Relaxed surfaces of Ti8Nb2CrSb5 (I422)

Miller indices refer to the conventional cell with roughly a = 10.3 Å, c = 5.2 Å. A slab's termination, or an adsorbate's site, needn't be the most stable one. Unless it was free, the lattice is the bulk crystal's, which may come from another functional.

A (001) slab (4 Cr, 8 Nb, 20 Sb and 32 Ti atoms), relaxed in PBEsol with the first 28 atoms held:
64
Lattice="10.3918 0 0 0 10.3918 0 0 0 25.2689" pbc="T T F"
Ti 5.938 2.943 11.249
Ti 2.943 4.454 11.249
Ti 7.449 5.938 11.249
Ti 4.454 7.449 11.249
Sb 3.45 1.746 11.323
Sb 8.646 3.45 11.323
Sb 1.746 6.942 11.323
Sb 6.942 8.646 11.323
Ti 8.139 0.742 11.398
Ti 0.742 2.253 11.398
Ti 9.65 8.139 11.398
Ti 2.253 9.65 11.398
Cr 0 0 12.634
Nb 5.196 0 12.634
Nb 0 5.196 12.634
Sb 5.196 5.196 12.634
Ti 2.253 0.742 13.871
Sb 6.942 1.746 13.946
Ti 9.65 2.253 13.871
Sb 1.746 3.45 13.946
Sb 8.646 6.942 13.946
Ti 0.742 8.139 13.871
Sb 3.45 8.646 13.946
Ti 8.139 9.65 13.871
Ti 4.454 2.943 14.02
Ti 7.449 4.454 14.02
Ti 2.943 5.938 14.02
Ti 5.938 7.449 14.02
Nb 5.196 0 7.608
Nb 0 5.196 7.608
Sb 7.061 1.904 8.423
Sb 1.904 3.331 8.423
Sb 8.488 7.061 8.423
Sb 3.331 8.488 8.423
Ti 2.582 0.697 8.853
Ti 9.695 2.582 8.853
Ti 4.582 3.008 8.912
Ti 7.384 4.582 8.912
Ti 3.008 5.81 8.912
Ti 5.81 7.384 8.912
Ti 0.697 7.81 8.853
Ti 7.81 9.695 8.853
Sb 0 0 9.832
Nb 5.196 0 9.937
Nb 0 5.196 9.937
Cr 5.196 5.196 9.957
Sb 0 0 15.106
Cr 5.196 5.196 15.306
Nb 5.196 0 15.374
Nb 0 5.196 15.374
Ti 5.903 3.047 16.349
Ti 3.047 4.489 16.349
Ti 7.345 5.903 16.349
Ti 4.489 7.345 16.349
Ti 8.273 0.697 16.503
Ti 0.697 2.119 16.503
Ti 9.695 8.273 16.503
Ti 2.119 9.695 16.503
Sb 3.452 1.719 16.648
Sb 8.673 3.452 16.648
Sb 1.719 6.94 16.648
Sb 6.94 8.673 16.648
Cr 0 0 17.658
Sb 5.196 5.196 17.993

A (321) slab (5 Cr, 10 Nb, 25 Sb and 40 Ti atoms), relaxed in PBEsol with the first 29 atoms held:
80
Lattice="7.802 0 0 3.3954 14.3694 0 0 0 26.6022" pbc="T T F"
Sb 6.227 2.592 11.2
Ti 10.607 14.143 11.333
Nb 3.46 2.94 11.407
Ti 3.579 7.966 11.365
Cr 5.158 10.125 11.407
Sb 8.178 12.863 11.635
Sb 9.059 9.509 12.442
Nb 2.579 5.062 12.67
Sb 4.277 12.247 12.67
Ti 2.41 0.157 12.783
Ti 6.58 8.349 12.814
Ti 0.591 2.393 12.892
Sb 7.614 5.41 12.877
Ti 5.392 0.936 13.246
Ti 6.737 11.191 13.285
Ti 3.736 9.734 13.639
Sb 4.464 6.837 13.726
Cr 0 0 13.933
Ti 5.449 4.018 13.859
Nb 1.698 7.185 13.933
Ti 9.619 12.21 13.891
Sb 3.02 2.738 14.16
Sb 7.296 13.753 14.968
Sb 6.921 2.122 15.195
Nb 8.618 9.307 15.195
Ti 8.45 4.402 15.308
Ti 4.817 12.594 15.34
Ti 6.63 6.637 15.418
Sb 5.852 9.655 15.403
Sb 4.613 1.327 7.339
Sb 7.737 3.467 7.485
Sb 6.794 11.181 7.688
Ti 9.063 5.745 7.985
Ti 7.62 8.313 7.983
Sb 2.656 8.085 8.062
Ti 5.933 14.04 8.107
Ti 4.936 6.473 8.306
Ti 2.513 2.822 8.451
Nb 9.443 10.534 8.461
Sb 3.479 12.72 8.515
Cr 6.964 5.833 8.575
Ti 7.068 1.113 8.754
Ti 5.277 3.639 8.895
Nb 8.531 13.112 8.855
Ti 4.59 9.98 8.987
Sb 3.08 5.242 9.926
Nb 4.341 0.787 10.137
Sb 6.107 7.975 10.183
Ti 8.35 4.119 10.259
Ti 7.55 10.296 10.284
Ti 5.685 12.514 10.317
Sb 1.54 1.169 10.354
Ti 8.642 7.043 10.706
Ti 2.713 11.131 10.76
Ti 5.52 5.467 11.13
Ti 1.566 1.01 15.822
Ti 3.599 5.132 15.901
Sb 2.713 11.082 16.166
Ti 9.816 13.947 16.195
Ti 4.464 1.956 16.346
Ti 3.683 8.259 16.367
Cr 6.041 4.301 16.47
Nb 7.746 11.459 16.465
Sb 9.043 7.013 16.672
Ti 6.832 8.672 17.718
Nb 6.889 13.499 17.721
Ti 7.55 2.455 17.832
Sb 5.149 6.497 17.943
Ti 4.812 10.875 17.917
Nb 2.652 1.673 18.141
Ti 7.471 5.298 18.064
Sb 4.15 13.877 18.135
Ti 9.597 9.55 18.225
Ti 4.823 3.725 18.43
Ti 9.582 12.428 18.525
Sb 2.031 4.242 18.704
Sb 5.37 0.936 18.83
Cr 4.183 8.916 18.792
Ti 2.727 7.03 18.88
Sb 7.304 10.94 19.277

A (101) slab (3 Cr, 6 Nb, 15 Sb and 24 Ti atoms), relaxed in PBEsol with the first 16 atoms held:
48
Lattice="7.802 0 0 0.8813 7.7521 0 0 0 28.3072" pbc="T T F"
Sb 6.227 3.218 12.072
Ti 0.591 1.522 12.234
Nb 3.46 3.089 12.456
Sb 7.802 6.965 12.456
Ti 5.342 5.764 12.677
Sb 3.02 0.355 12.839
Ti 0.541 4.428 13.358
Ti 5.449 0.919 14.027
Sb 3.02 5.037 14.413
Ti 1.529 7.336 14.708
Nb 2.579 2.302 14.797
Cr 6.921 6.178 14.797
Ti 5.499 3.914 14.886
Sb 7.614 2.173 15.18
Ti 4.51 7.047 15.567
Ti 0.697 4.568 16.235
Sb 8.05 4.761 7.391
Sb 1.061 0.789 7.644
Ti 2.429 3.185 7.982
Nb 5.396 4.639 7.976
Sb 4.778 1.834 8.072
Ti 7.322 7.353 8.295
Ti 2.258 6.053 8.841
Ti 7.253 2.506 9.202
Sb 4.768 6.64 9.792
Ti 2.462 1.25 10.046
Cr 0.044 0.069 10.092
Nb 4.33 3.87 10.052
Ti 7.204 5.421 10.188
Sb 1.526 3.771 10.588
Ti 5.417 0.903 10.853
Ti 2.468 6.14 11.625
Sb 4.449 1.641 16.739
Ti 7.533 7.714 16.965
Nb 1.656 1.533 17.248
Sb 6.037 5.415 17.153
Ti 3.564 4.174 17.353
Sb 2.189 6.535 17.414
Ti 6.654 2.842 17.873
Ti 4.547 7.248 18.682
Ti 7.723 5.943 19.247
Sb 1.172 3.438 19.339
Ti 3.742 2.393 19.424
Nb 0.92 0.48 19.527
Cr 5.166 4.589 19.551
Sb 5.916 0.722 19.966
Ti 2.832 5.615 20.012
Ti 6.262 3.507 20.525

A (100) slab (2 Cr, 4 Nb, 10 Sb and 16 Ti atoms), relaxed in PBEsol:
32
Lattice="5.2445 0 0 0 10.3918 0 0 0 24.4819" pbc="T T F"
Ti 1.248 0.707 7.739
Ti 3.996 9.685 7.739
Sb 1.318 3.403 7.814
Sb 3.926 6.989 7.814
Ti 4.017 2.207 8.81
Ti 1.227 8.185 8.81
Cr 0 0 9.599
Nb 0 5.196 9.625
Nb 2.622 5.196 9.613
Sb 2.622 0 9.895
Ti 1.217 2.277 10.433
Ti 4.027 8.115 10.433
Sb 3.905 3.394 11.31
Sb 1.34 6.998 11.31
Ti 4.002 0.747 12.107
Ti 1.243 9.645 12.107
Ti 1.379 4.449 12.375
Ti 3.865 5.943 12.375
Sb 1.282 1.802 13.172
Sb 3.962 8.59 13.172
Ti 3.839 2.919 14.048
Ti 1.405 7.473 14.048
Sb 0 5.196 14.587
Nb 0 0 14.869
Nb 2.622 0 14.857
Cr 2.622 5.196 14.883
Ti 1.395 2.989 15.672
Ti 3.849 7.403 15.672
Sb 3.94 1.793 16.668
Ti 3.871 4.489 16.743
Ti 1.374 5.903 16.743
Sb 1.304 8.599 16.668

A (411) slab (5 Cr, 10 Nb, 25 Sb and 40 Ti atoms), relaxed in PBEsol with the first 24 atoms held:
80
Lattice="10.7648 0 0 1.1833 11.5799 0 0 0 25.2107" pbc="T T F"
Sb 1.55 6.665 10.729
Nb 4.424 3.023 10.934
Cr 5.016 8.813 10.934
Ti 9.39 7.217 11.006
Ti 8.415 0.134 11.933
Nb 2.508 4.407 12.07
Sb 3.1 10.196 12.07
Sb 5.382 0.764 12.275
Ti 6.649 7.42 12.53
Ti 11.406 9.053 12.513
Ti 10.59 2.6 12.6
Sb 5.152 5.11 12.647
Sb 8.713 5.087 12.628
Ti 3.383 7.518 12.611
Ti 2.349 1.222 12.826
Ti 7.107 2.855 12.809
Sb 8.482 9.432 13
Cr 0 0 13.205
Nb 0.592 5.79 13.205
Ti 5.558 9.984 13.277
Ti 4.583 2.901 14.205
Sb 8.848 1.383 14.341
Nb 9.44 7.173 14.341
Sb 1.55 3.531 14.546
Sb 10.748 4.517 7.366
Ti 7.003 6.131 7.515
Sb 3.245 7.079 7.646
Nb 11.34 10.114 7.674
Sb 6.867 11.133 7.974
Sb 3.111 11.22 8.023
Ti 8.247 3.505 8.108
Ti 8.658 8.798 8.137
Ti 10.748 1.816 8.226
Sb 5.311 4.02 8.342
Ti 3.714 1.789 8.386
Cr 8.82 6.097 8.355
Ti 11.069 7.234 8.355
Ti 5.138 8.948 8.495
Nb 8.446 0.168 8.689
Ti 2.442 4.584 8.839
Nb 6.329 1.667 9.743
Ti 2.589 8.998 9.676
Sb 6.959 7.424 9.842
Sb 10.371 9.546 10.113
Ti 10.444 4.683 10.202
Ti 4.443 6.268 10.177
Sb 1.713 2.371 10.334
Ti 4.846 11.393 10.272
Sb 8.948 2.354 10.435
Ti 7.168 4.716 10.378
Ti 0.18 0.074 10.49
Ti 7.387 10.027 10.543
Ti 6.408 0.096 14.803
Sb 4.85 7.851 14.831
Ti 2.795 10.188 14.821
Sb 1.351 7.853 14.858
Ti 10.38 10.281 14.897
Ti 6.68 5.313 15.015
Sb 3.533 0.589 15.118
Ti 9.347 3.995 15.122
Ti 3.334 5.559 15.162
Ti 0.556 1.139 15.516
Nb 7.468 8.508 15.49
Cr 6.948 2.655 15.644
Ti 0.764 5.666 16.476
Nb 5.419 9.976 16.583
Ti 8.564 1.057 16.949
Ti 2.514 2.688 16.943
Sb 4.947 3.985 16.929
Sb 8.558 6.288 16.94
Ti 10.2 8.45 16.894
Ti 5.337 1.238 17.07
Ti 2.872 8.077 17.103
Ti 5.329 6.716 17.181
Sb 1.154 10.591 17.317
Ti 7.711 3.73 17.419
Sb 8.11 10.478 17.4
Cr 3.023 5.838 17.542
Nb 2.554 0.044 17.561
Sb 10.528 3.063 17.606

A (210) slab (5 Cr, 10 Nb, 25 Sb and 40 Ti atoms), relaxed in PBEsol:
80
Lattice="5.2445 0 0 0 23.2369 0 0 0 25.6367" pbc="T T F"
Sb 3.888 20.937 7.323
Ti 1.309 16.067 7.73
Sb 3.862 10.702 7.827
Ti 1.208 11.999 7.773
Sb 0.049 7.011 7.866
Sb 3.901 2.92 7.974
Ti 1.861 4.925 8.068
Ti 3.985 0.2 8.37
Cr 2.695 6.951 8.357
Nb 2.541 18.631 8.357
Nb 0.018 18.672 8.379
Ti 1.323 9.454 8.518
Ti 3.87 13.447 8.535
Sb 3.929 16.222 8.687
Ti 1.185 21.553 8.831
Ti 1.127 1.591 8.998
Sb 1.24 14.003 9.617
Ti 4.001 5.246 9.772
Ti 3.857 8.596 9.777
Ti 4 20.848 10.202
Nb 2.595 11.633 10.366
Nb 5.196 11.554 10.351
Sb 1.339 3.857 10.494
Ti 1.378 6.625 10.458
Ti 1.366 16.626 10.453
Cr 5.237 23.192 10.476
Sb 2.601 23.195 10.61
Sb 1.319 19.411 10.659
Ti 3.985 2.368 10.822
Ti 3.823 14.648 11.069
Ti 3.853 17.927 11.084
Sb 1.309 9.259 11.234
Sb 3.964 6.977 12.017
Ti 1.258 1.711 12.211
Ti 1.224 21.56 12.285
Ti 1.373 13.935 12.393
Ti 4.004 9.637 12.708
Sb 3.928 12.424 12.741
Nb 0.034 4.647 12.818
Nb 2.654 4.647 12.818
Cr 2.611 16.266 12.818
Sb 5.226 16.266 12.818
Sb 3.928 20.108 12.896
Ti 4.004 22.895 12.929
Ti 1.373 18.597 13.244
Ti 1.258 7.584 13.426
Ti 1.224 10.971 13.351
Sb 3.964 2.318 13.619
Sb 1.309 0.035 14.403
Ti 3.853 14.605 14.552
Ti 3.823 17.883 14.567
Ti 3.985 6.927 14.815
Sb 2.601 9.337 15.027
Sb 1.319 13.12 14.978
Sb 1.339 5.438 15.142
Ti 1.378 2.67 15.178
Cr 5.237 9.339 15.161
Ti 1.366 15.905 15.183
Nb 2.595 20.899 15.27
Nb 5.196 20.977 15.285
Ti 4 11.683 15.435
Ti 3.857 0.699 15.86
Ti 4.001 4.048 15.865
Sb 1.24 18.529 16.02
Ti 1.127 7.704 16.639
Ti 1.185 10.979 16.806
Sb 3.929 16.309 16.95
Ti 3.87 19.085 17.102
Ti 1.323 23.078 17.119
Cr 2.695 2.343 17.28
Ti 3.985 9.095 17.267
Nb 0.018 13.86 17.258
Nb 2.541 13.901 17.279
Ti 1.861 4.37 17.569
Sb 3.901 6.375 17.663
Sb 0.049 2.284 17.77
Sb 3.862 21.83 17.81
Ti 1.309 16.465 17.907
Ti 1.208 20.533 17.863
Sb 3.888 11.594 18.313

A (301) slab (4 Cr, 8 Nb, 20 Sb and 32 Ti atoms), relaxed in PBEsol with the first 24 atoms held:
64
Lattice="10.3918 0 0 5.1959 9.4278 0 0 0 26.0753" pbc="T T F"
Sb 8.646 4.92 11.054
Sb 6.942 8.047 11.078
Ti 9.65 7.83 11.541
Ti 2.943 1.299 11.644
Sb 5.196 2.864 11.788
Nb 10.392 2.864 11.788
Ti 2.943 4.429 11.933
Ti 4.454 7.325 12.035
Sb 8.646 0.807 12.523
Sb 12.138 7.108 12.499
Ti 5.938 0.466 12.905
Ti 7.449 3.611 13.171
Cr 5.196 5.052 13.233
Nb 10.392 5.052 13.233
Ti 7.449 6.493 13.296
Ti 0.742 0.21 13.562
Sb 8.646 9.296 13.944
Sb 1.746 2.995 13.968
Ti 4.454 2.778 14.432
Ti 13.335 5.675 14.534
Sb 5.196 7.24 14.679
Nb 10.392 7.24 14.679
Ti 13.335 8.805 14.823
Ti 9.65 2.274 14.925
Ti 12.376 4.644 7.525
Cr 10.697 5.513 7.588
Nb 4.91 5.7 7.576
Ti 12.85 7.386 7.773
Sb 8.852 0.59 8.017
Sb 6.898 3.797 8.062
Ti 6.131 1.011 8.207
Sb 10.244 7.933 8.637
Ti 9.62 3.457 8.758
Ti 7.948 6.355 8.81
Nb 5.201 7.748 8.89
Ti 2.924 0.165 9.129
Ti 4.449 3.092 9.203
Sb 1.762 2.742 9.592
Sb 3.391 5.916 9.81
Ti 11.086 5.603 10.054
Cr 5.053 0.732 10.211
Ti 12.588 8.687 10.203
Nb 10.414 0.659 10.334
Ti 7.503 2.18 10.363
Ti 5.936 5.242 10.614
Sb 6.974 2.017 15.261
Sb 8.618 5.164 15.378
Ti 5.91 4.823 15.768
Nb 5.253 0.062 16.101
Ti 7.474 7.966 16.089
Ti 2.158 1.527 16.316
Ti 11.11 4.559 16.275
Cr 15.517 9.375 16.281
Sb 3.418 4.182 16.897
Sb 12.076 7.295 16.984
Ti 4.384 7.097 17.178
Ti 8.061 0.586 17.303
Nb 5.386 2.337 17.433
Ti 7.893 3.625 17.486
Ti 9.41 6.871 17.518
Sb 10.282 2.253 17.775
Sb 3.6 0.107 18.316
Sb 6.749 6.154 18.281
Ti 6.104 9.065 18.278

A (312) slab (5 Cr, 10 Nb, 25 Sb and 40 Ti atoms), relaxed in PBEsol with the first 32 atoms held:
80
Lattice="7.802 0 0 -3.5253 17.7079 0 0 0 25.8536" pbc="T T F"
Ti -2.103 15.501 10.977
Sb 0.376 16.708 11.136
Sb 3.583 13.744 11.153
Nb 2.579 5.116 11.489
Ti -0.234 10.866 11.542
Nb 0.816 13.97 11.489
Ti 3.579 8.298 11.553
Sb 3.02 2.377 11.842
Sb -0.188 5.342 11.825
Ti 5.449 3.663 12.118
Ti 2.748 11.371 12.294
Ti 2.855 16.4 12.315
Sb 6.921 1.378 12.514
Cr 5.158 10.232 12.514
Ti 1.579 0.16 12.618
Ti -2.053 12.839 12.598
Ti -1.222 8.025 13.027
Sb 4.464 6.268 13.203
Sb 1.257 9.232 13.186
Nb 1.698 6.494 13.539
Nb -0.065 15.348 13.539
Ti 4.461 0.822 13.602
Ti 0.648 3.39 13.592
Sb 0.376 12.609 13.892
Sb -2.832 15.573 13.875
Ti 2.805 13.895 14.167
Ti 3.629 3.895 14.344
Ti 3.736 8.924 14.364
Cr 6.039 2.756 14.564
Ti 6.63 5.363 14.647
Sb 4.277 11.61 14.564
Ti -1.065 10.392 14.668
Nb 4.262 2.159 7.669
Sb 1.496 2.808 7.665
Ti 5.448 5.702 7.707
Ti 0.91 7.834 7.742
Sb 1.293 17.239 7.702
Ti 7.312 0.852 8.344
Cr -0.886 7.547 8.347
Ti 4.707 8.528 8.341
Sb -2.619 16.161 8.286
Ti -0.452 10.188 8.697
Ti -0.076 15.165 8.89
Ti 0.522 5.281 9.005
Sb 2.994 6.469 8.996
Sb 6.24 3.508 9.091
Ti 2.429 0.617 9.309
Nb 3.478 3.713 9.46
Sb 2.2 9.816 9.482
Ti 2.748 15.842 9.617
Nb 1.601 12.504 9.677
Sb -1.198 12.802 9.653
Ti 5.318 1.159 10.219
Ti 5.438 6.135 10.326
Ti 4.626 11.015 10.267
Cr -3.51 17.653 10.415
Ti 0.614 2.619 10.522
Sb -1.68 8.769 10.559
Ti 0.825 7.668 10.724
Ti 7.456 0.334 14.944
Sb 2.147 1.548 15.301
Ti -1.804 13.576 15.449
Ti 1.828 11.035 15.489
Sb 1.758 16.397 15.523
Nb 0.87 8.01 15.61
Nb -1.09 16.477 15.717
Ti 3.658 6.547 15.95
Sb 1.318 5.141 15.976
Sb 5.973 8.078 16.03
Ti 4.876 1.477 16.142
Ti -0.287 2.909 16.253
Ti 0.936 13.781 16.384
Ti 4.187 15.283 16.581
Sb 5.084 4.189 16.724
Cr 3.566 12.958 16.781
Ti 4.977 10.693 16.991
Nb -0.006 10.739 17.103
Sb 2.67 9.099 17.375
Ti 2.488 11.965 18.007
Sb -1.662 13.07 18.097
